Relaxed structures from a DFT study of a vacancy of O next to interstitial H in ZrO2 (P21/c); on the O site with 4 Zr at a mean 2.21 Å

They can include metastable forms, forms that only their symmetry keeps from distorting, and reference structures, such as a clean host or a free molecule. Many lattices were held, and may come from another functional. Learned potentials proposed many of the starting structures, and made any amorphous part.

A supercell with the defect (1 H, 95 O and 48 Zr atoms, charge -2, net moment 1 μB), relaxed in HSE06:
144
Lattice="-4.2917 -10.4497 -5.2508 4.2917 -10.4497 5.2508 -11.1685 5.2249 5.2802" pbc="T T T"
Zr -3.383 -10.214 -3.747
O -4.944 -9.061 -2.753
O -4.355 -11.62 -2.53
O -4.49 -6.544 -2.49
O -2.584 -9.5 -1.855
O -2.63 -14.788 -1.827
O -7.76 -9.541 -1.829
O -2.616 -4.321 -1.824
Zr -6.061 -10.751 -1.55
Zr -6.054 -5.434 -1.517
Zr -3.917 -13.283 -1.227
Zr -8.956 -8.067 -1.095
Zr -3.824 -8.067 -1.104
O -2.115 -17.394 -0.783
O -2.106 -12.163 -0.821
O -12.388 -6.947 -0.806
O -7.255 -6.93 -0.778
O -2.13 -6.921 -0.775
O -7.377 -12.094 -0.694
O -0.227 -19.629 -0.129
O -5.413 -14.429 -0.099
O -0.22 -14.406 -0.13
O -10.511 -9.185 -0.116
O -5.379 -9.192 -0.126
O -0.234 -9.192 -0.125
O -10.532 -3.953 -0.109
O -0.241 -3.966 -0.085
O -5.375 -3.949 -0.112
O -4.967 -11.729 0.118
O -10.068 -6.487 0.137
O -4.931 -6.49 0.136
O -3.054 -13.985 0.769
O -8.195 -8.738 0.806
O -3.052 -8.742 0.795
O -13.343 -3.473 0.802
O -8.199 -3.516 0.803
O -3.042 -3.517 0.84
Zr -1.341 -18.058 1.109
Zr -1.379 -12.859 1.066
Zr -6.506 -12.838 1.111
Zr -11.646 -7.615 1.108
Zr -6.488 -7.621 1.106
Zr -1.337 -7.605 1.104
Zr -11.645 -2.381 1.126
Zr -6.489 -2.391 1.117
Zr -1.249 -2.455 1.218
Zr -4.237 -15.438 1.512
Zr 0.902 -15.446 1.53
Zr -9.4 -10.23 1.549
Zr -4.255 -10.236 1.514
Zr 0.897 -10.242 1.526
Zr -9.402 -5.004 1.549
Zr -4.243 -4.996 1.54
Zr -4.219 0.218 1.542
Zr 0.858 -4.948 1.574
O -2.534 -16.573 1.849
O -2.548 -11.36 1.83
O -12.799 -6.082 1.823
O -2.535 -6.109 1.842
O -2.519 -0.866 1.84
O -7.696 -11.349 1.882
O -7.689 -6.128 1.852
O -7.694 -0.904 1.851
O -5.81 -14.333 2.517
O -0.659 -14.33 2.501
O -10.954 -9.1 2.52
O -5.811 -9.115 2.509
O -0.671 -9.126 2.498
O -10.947 -3.864 2.521
O -5.831 -3.883 2.512
O -5.81 1.338 2.511
O -5.356 -17.025 2.76
O -10.482 -11.785 2.785
O -5.359 -11.798 2.759
O -0.209 -11.797 2.76
O -10.498 -6.563 2.78
O -5.362 -6.583 2.765
O -0.201 -6.604 2.752
O -10.508 -1.332 2.774
O -5.369 -1.348 2.771
H -1.49 -2.887 3.131
O -8.631 -14.78 3.441
O -3.476 -14.768 3.422
O -3.492 -9.578 3.421
O 1.666 -9.561 3.42
O -8.623 -9.537 3.438
O -8.631 -4.331 3.441
O -8.629 0.894 3.427
O -3.534 -4.368 3.472
Zr -6.911 -15.896 3.734
Zr -12.106 -10.673 3.739
Zr -6.921 -10.668 3.745
Zr -1.766 -10.682 3.727
Zr -12.097 -5.46 3.748
Zr -6.923 -5.451 3.744
Zr -1.772 -5.433 3.742
Zr -6.93 -0.225 3.749
Zr -12.075 -0.226 3.777
Zr 0.467 -8.065 4.147
Zr -9.829 -13.277 4.172
Zr -4.676 -13.287 4.163
Zr 0.513 -13.269 4.183
Zr -9.837 -8.056 4.175
Zr -4.666 -8.068 4.161
Zr -9.844 -2.832 4.183
Zr -4.695 -2.837 4.186
Zr -9.827 2.393 4.201
O -2.942 -7.001 4.448
O -8.113 -12.151 4.482
O -2.966 -12.167 4.473
O 2.201 -12.166 4.471
O -8.119 -6.937 4.49
O -8.129 -1.719 4.481
O -1.09 -9.191 5.13
O -6.243 -9.18 5.154
O -6.253 -3.969 5.151
O -10.947 -11.718 5.41
O -5.781 -11.717 5.393
O -0.634 -11.722 5.393
O -10.942 -6.505 5.406
O -5.783 -6.501 5.394
O -0.635 -6.5 5.385
O -10.963 -1.29 5.385
O -5.817 -1.27 5.407
O -10.889 3.952 5.383
O 1.236 -8.724 6.049
O -9.003 1.712 6.024
O -9.058 -8.737 6.07
O -3.912 -8.737 6.063
O -9.076 -3.521 6.07
O -3.93 -3.509 6.079
Zr -7.351 -7.615 6.38
Zr -2.194 -7.623 6.362
Zr -7.374 -2.381 6.393
Zr -5.109 -10.225 6.806
Zr -5.118 -5.006 6.802
O -8.549 -11.34 7.122
O -8.551 -6.128 7.115
O -3.388 -6.113 7.078
O -8.528 -0.914 7.136
O -6.674 -9.102 7.795
O -6.672 -3.875 7.782
O -6.217 -6.566 8.017
Zr -7.791 -5.471 9.026
